Relaxed surfaces of CaY3CuAu3Si4 (P63/mmc)

Miller indices refer to the conventional cell with roughly a = 8.4 Å, c = 7.8 Å. A slab's termination, or an adsorbate's site, needn't be the most stable one. Unless it was free, the lattice is the bulk crystal's, which may come from another functional.

A (10-11) slab (12 Au, 4 Ca, 4 Cu, 16 Si and 12 Y atoms), relaxed in PBEsol with the first 24 atoms held:
48
Lattice="8.4203 0 0 4.2101 10.6209 0 0 0 24.2188" pbc="T T F"
Au 4.21 0.856 10.401
Cu 8.42 0.873 10.383
Si 6.217 6.144 10.425
Si 10.624 6.144 10.425
Y 2.105 3.111 10.825
Y 6.315 3.111 10.825
Y 4.21 8.421 10.825
Ca 8.42 8.421 10.825
Si 2.007 0.077 11.226
Si 6.413 0.077 11.226
Au 8.42 5.366 11.249
Cu 4.21 5.349 11.267
Si 8.42 3.68 13.034
Si 4.21 3.758 12.952
Au 6.336 8.999 13.025
Au 10.504 8.999 13.025
Ca 4.21 0.607 13.476
Y 8.42 0.607 13.476
Y 6.315 5.918 13.476
Y 10.525 5.918 13.476
Au 2.126 2.837 13.927
Au 6.294 2.837 13.927
Si 4.21 8.156 13.918
Si 8.42 8.078 14
Si 4.21 8.729 7.839
Au 2.076 3.278 7.901
Au 6.344 3.278 7.901
Si 8.42 8.739 7.853
Y 2.089 0.122 8.218
Y 6.331 0.122 8.218
Ca 8.42 5.546 8.194
Y 4.21 5.507 8.337
Si 4.21 2.378 8.401
Si 8.42 2.269 8.537
Au 6.315 7.716 8.496
Au 10.526 7.716 8.496
Cu 8.42 6.682 15.814
Si 2 1.287 15.88
Si 6.42 1.287 15.88
Au 4.21 6.628 15.881
Y 6.331 8.861 15.968
Y 10.51 8.861 15.968
Y 8.42 3.673 16.052
Ca 4.21 3.596 16.194
Cu 8.42 0.444 16.322
Au 4.21 0.5 16.431
Si 6.418 5.802 16.441
Si 10.423 5.802 16.441

A (11-22) slab (24 Au, 8 Ca, 8 Cu, 32 Si and 24 Y atoms), relaxed in PBEsol with the first 36 atoms held:
96
Lattice="11.4249 0 0 0 14.5843 0 0 0 26.6822" pbc="T T F"
Y 2.116 0 11.918
Ca 7.829 0 11.918
Au 10.669 1.203 11.933
Au 4.957 6.089 11.933
Ca 2.116 7.292 11.918
Y 7.829 7.292 11.918
Au 10.7 8.495 11.904
Si 5.045 8.564 11.852
Si 10.757 13.312 11.852
Au 4.988 13.381 11.904
Si 4.9 1.272 11.985
Si 10.612 6.02 11.985
Cu 3.421 2.431 13.341
Si 9.133 2.544 13.341
Y 0.565 3.646 13.341
Y 6.277 3.646 13.341
Si 3.421 4.748 13.341
Cu 9.133 4.861 13.341
Au 3.421 9.698 13.341
Si 9.133 9.723 13.341
Y 0.565 10.938 13.341
Y 6.277 10.938 13.341
Si 3.421 12.154 13.341
Au 9.133 12.178 13.341
Au 7.597 1.203 14.75
Si 1.942 1.272 14.697
Si 7.654 6.02 14.697
Au 1.885 6.089 14.75
Y 4.726 0 14.764
Ca 10.438 0 14.764
Ca 4.726 7.292 14.764
Y 10.438 7.292 14.764
Au 7.566 8.495 14.778
Si 1.797 8.564 14.83
Si 7.509 13.312 14.83
Au 1.854 13.381 14.778
Si 4.09 9.618 7.655
Si 9.803 12.259 7.655
Au 9.517 9.884 7.76
Y 6.664 10.808 7.802
Y 0.952 11.069 7.802
Au 3.804 11.992 7.76
Au 2.289 8.557 8.897
Au 8.002 13.319 8.897
Si 7.959 8.542 9.048
Si 2.247 13.335 9.048
Y 5.114 7.342 9.114
Ca 10.875 7.363 9.062
Ca 5.163 14.514 9.062
Y 10.827 14.534 9.114
Si 8.185 1.155 9.198
Si 2.472 6.138 9.198
Au 2.248 1.149 9.26
Au 7.96 6.143 9.26
Au 6.421 2.341 10.361
Si 0.707 2.553 10.444
Si 6.419 4.739 10.444
Au 0.709 4.951 10.361
Y 9.247 3.593 10.521
Y 3.535 3.699 10.521
Cu 6.49 9.714 10.464
Si 0.79 9.818 10.468
Y 3.62 10.909 10.549
Y 9.332 10.967 10.549
Si 6.503 12.059 10.468
Cu 0.778 12.162 10.464
Y 3.417 3.556 15.978
Y 9.13 3.736 15.978
Y 9.004 10.855 16.143
Y 3.292 11.022 16.143
Cu 0.379 9.694 16.244
Si 6.071 9.924 16.214
Si 0.359 11.953 16.214
Cu 6.091 12.183 16.244
Au 0.516 2.345 16.442
Au 6.228 4.947 16.442
Si 6.264 2.413 16.539
Si 0.552 4.88 16.539
Au 4.514 8.435 17.383
Au 10.226 13.442 17.383
Y 1.578 7.449 17.511
Si 10.207 8.526 17.452
Si 4.494 13.35 17.452
Y 7.291 14.427 17.511
Ca 7.389 7.497 17.72
Ca 1.677 14.38 17.72
Au 4.406 1.201 17.779
Si 9.957 1.246 17.757
Si 4.244 6.046 17.757
Au 10.118 6.091 17.779
Cu 8.034 2.522 18.215
Cu 2.321 4.771 18.215
Si 2.478 2.529 18.709
Si 8.19 4.763 18.709
Y 11.084 3.484 19.007
Y 5.371 3.809 19.007

A (10-12) slab (24 Au, 8 Ca, 8 Cu, 32 Si and 24 Y atoms), relaxed in PBEsol with the first 36 atoms held:
96
Lattice="8.4203 0 0 0 16.5024 0 0 0 28.9487" pbc="T T F"
Si 2.203 3.834 12.173
Si 6.217 3.834 12.173
Au 2.126 12.024 12.205
Au 6.294 12.024 12.205
Y 2.105 6.836 12.768
Y 6.315 6.836 12.768
Y 2.105 15.087 12.768
Y 6.315 15.087 12.768
Au 2.084 1.647 13.331
Au 6.336 1.647 13.331
Si 2.007 9.837 13.364
Si 6.413 9.837 13.364
Si 4.21 0.562 13.906
Cu 0 8.813 13.906
Au 4.21 8.835 13.894
Si 0 0.461 13.959
Ca 0 3.613 14.474
Y 4.21 3.613 14.474
Y 0 11.864 14.474
Ca 4.21 11.864 14.474
Si 4.21 6.665 15.043
Si 0 6.765 14.99
Cu 0 14.916 15.043
Au 4.21 14.894 15.054
Au 2.084 5.58 15.617
Au 6.336 5.58 15.617
Si 2.007 13.892 15.585
Si 6.413 13.892 15.585
Y 2.105 0.391 16.18
Y 6.315 0.391 16.18
Y 2.105 8.642 16.18
Y 6.315 8.642 16.18
Au 2.126 11.704 16.743
Au 6.294 11.704 16.743
Si 2.203 3.392 16.776
Si 6.217 3.392 16.776
Ca 4.21 8.502 7.778
Y 4.21 0.398 8.04
Au 4.21 11.303 8.379
Si 0 3.393 8.794
Si 4.21 3.414 8.774
Si 1.957 10.433 8.824
Si 6.463 10.433 8.824
Au 2.09 2.151 9.006
Au 6.331 2.151 9.006
Cu 0 11.678 9.175
Y 2.091 5.201 9.331
Y 6.329 5.201 9.331
Y 2.297 13.33 9.456
Y 6.123 13.33 9.456
Au 2.108 8.157 9.784
Au 6.313 8.157 9.784
Si 2.149 16.263 9.801
Si 6.271 16.263 9.801
Au 0 15.198 10.33
Si 4.21 6.965 10.524
Cu 4.21 15.302 10.476
Si 0 7.063 10.569
Ca 0 1.607 11.144
Ca 4.21 10.049 11.148
Y 4.21 1.71 11.209
Cu 4.21 4.661 11.217
Y 0 9.901 11.171
Si 0 12.958 11.31
Au 0 4.697 11.375
Si 4.21 13.269 11.67
Si 4.21 10.481 17.291
Au 0 2.498 17.583
Cu 4.21 2.564 17.69
Si 0 10.776 17.681
Y 0 13.812 17.682
Ca 0 5.552 17.775
Y 4.21 5.622 17.802
Ca 4.21 13.671 17.84
Si 4.21 0.267 18.328
Si 0 0.158 18.502
Cu 4.21 8.468 18.488
Au 0 8.501 18.617
Au 2.207 15.543 19.142
Au 6.213 15.543 19.142
Si 2.217 7.455 19.152
Si 6.204 7.455 19.152
Y 2.302 10.425 19.49
Y 6.119 10.425 19.49
Y 2.09 1.987 19.639
Y 6.33 1.987 19.639
Cu 0 12.089 19.771
Au 2.108 5.063 19.923
Au 6.313 5.063 19.923
Si 4.21 3.77 19.982
Si 1.944 13.278 20.227
Si 6.476 13.278 20.227
Si 0 3.81 20.302
Au 4.21 12.566 20.546
Y 0 15.023 21.041
Ca 0 6.799 21.07

A (0001) slab (12 Au, 4 Ca, 4 Cu, 16 Si and 12 Y atoms), relaxed in PBEsol with the first 24 atoms held:
48
Lattice="8.4203 0 0 -4.2101 7.2922 0 0 0 28.8133" pbc="T T F"
Ca 0 0 11.511
Y 4.21 0 11.511
Y -2.105 3.646 11.511
Y 2.105 3.646 11.511
Au 2.084 1.203 13.441
Au 6.336 1.203 13.441
Si 4.21 2.431 13.441
Si 0 2.544 13.441
Cu 0 4.861 13.441
Au 4.21 4.886 13.441
Si -2.007 6.02 13.441
Si 2.007 6.02 13.441
Ca 0 0 15.372
Y 4.21 0 15.372
Y -2.105 3.646 15.372
Y 2.105 3.646 15.372
Si 2.203 1.272 17.302
Si 6.217 1.272 17.302
Au 0 2.406 17.302
Cu 4.21 2.431 17.302
Si 4.21 4.748 17.302
Si 0 4.861 17.302
Au -2.126 6.089 17.302
Au 2.126 6.089 17.302
Ca 0 0 7.734
Y 4.21 0.269 7.823
Y 2.338 3.512 7.823
Y 6.083 3.512 7.823
Si 0 4.861 8.909
Si 2.169 1.252 9.541
Si 6.251 1.252 9.541
Au 0 2.463 9.508
Si 4.21 4.787 9.541
Au -2.077 6.061 9.508
Au 2.077 6.061 9.508
Cu 4.21 2.431 9.8
Ca 0 0 19.221
Y 4.21 0.046 19.274
Y 2.145 3.623 19.274
Y 6.276 3.623 19.274
Cu 0 4.861 20.837
Si 0 2.533 20.995
Si -2.017 6.026 20.995
Si 2.017 6.026 20.995
Au 2.059 1.189 21.148
Au 6.361 1.189 21.148
Si 4.21 2.431 21.054
Au 4.21 4.914 21.148
